Relaxed point defects in RhNi2Si6 (Cmmm)

Each is one defect in a periodic cell, named by the atoms that it adds and removes. Nearby atoms may have rearranged, and its site needn't be the most stable one. Unless it was free, the lattice is the bulk crystal's, which may come from another functional.

One interstitial H atom (HNi8Rh4Si24), relaxed in r2SCAN with the lattice free:
37
Lattice="5.9042 6.2767 0.0214 8.0106 -0.0946 4.9569 8.0386 -0.1807 -5.004" pbc="T T T"
Si 11.984 1.998 -3.698
Si 9.996 3.628 -3.624
Si 14.062 4.389 -3.598
Si 15.847 5.963 -3.606
Si 5.948 -0.067 -3.514
Si 13.994 -0.012 -1.425
Si 12.048 1.504 -1.357
Si 10.13 -0.054 -1.33
Si 7.67 2.062 -1.251
Si 16.128 2.217 -1.335
Si 10.046 3.976 -1.285
Si 13.836 4.145 -1.303
Si 4.083 2.132 -1.247
Si 11.914 5.644 -1.17
Ni 14.131 2.239 -0.088
Ni 20.257 4.285 -0.081
Rh 8.128 -0.008 0.013
Ni 2.084 1.803 -0.02
Ni 9.777 2.061 -0.011
Ni 11.95 3.285 0.01
Ni 8.051 4.02 0.03
Ni 15.724 4.195 0.021
Rh 17.983 5.451 -0.047
Rh 15.865 0.243 0.057
Ni 5.865 2.71 0.134
Rh 9.795 6.095 0.05
Si 5.961 0.52 1.199
Si 10.181 0.005 1.315
Si 10.066 4.01 1.289
Si 13.814 4.15 1.295
H 12.014 4.167 1.327
Si 12.183 1.446 1.39
Si 7.855 2.115 1.351
Si 15.975 2.216 1.393
Si 10.2 3.694 3.608
Si 14.058 4.376 3.609
Si 15.796 6.005 3.639
